Relaxed crystal structures

LaNdO3 (P3m1), relaxed in HSE06:
{"group": "P3m1", "cell": {"a": 3.88, "c": 6.086}, "sites": [["La", "1b", "1/3", "2/3", 0.248], ["Nd", "1c", "2/3", "1/3", 0.7522], ["O", "1b", "1/3", "2/3", 0.6548], ["O", "1c", "2/3", "1/3", 0.3636], ["O", "1a", 0, 0, 1.0053]]}

LaNb3O9 (P-3c1), relaxed in r2SCAN:
{"group": "P-3c1", "cell": {"a": 5.535, "c": 13.625}, "sites": [["La", "2a", 0, 0, 0.25], ["Nb", "2b", 0, 0, 0], ["Nb", "4d", "1/3", "2/3", 0.1598], ["O", "6f", 0.5546, 0, 0.25], ["O", "12g", 0.2054, 0.3192, 0.59]]}

LaUO4 (I41/amd), relaxed in r2SCAN:
{"group": "I4_1/amd", "origin": 2, "cell": {"a": 5.535, "c": 10.826}, "sites": [["La", "4a", 0, 0.75, 0.125], ["U", "4b", 0, 0.25, 0.375], ["O", "16f", 0.2752, 0, 0]]}

LaPaO4 (I41/a), relaxed in HSE06:
{"group": "I4_1/a", "origin": 1, "cell": {"a": 12.351, "c": 10.994}, "sites": [["Pa", "4a", 0, 0, 0], ["La", "4b", 0, 0, 0.5], ["Pa", "16f", 0.9023, 0.3006, -0.0017], ["La", "16f", 0.1988, 0.3987, 0.0016], ["O", "16f", 0.9584, 0.1531, 0.1165], ["O", "16f", 0.1394, 0.0505, 0.1167], ["O", "16f", 0.9597, 0.1577, 0.3645], ["O", "16f", 0.1499, 0.0627, 0.3622], ["O", "16f", 0.2366, 0.2354, 0.1333]]}
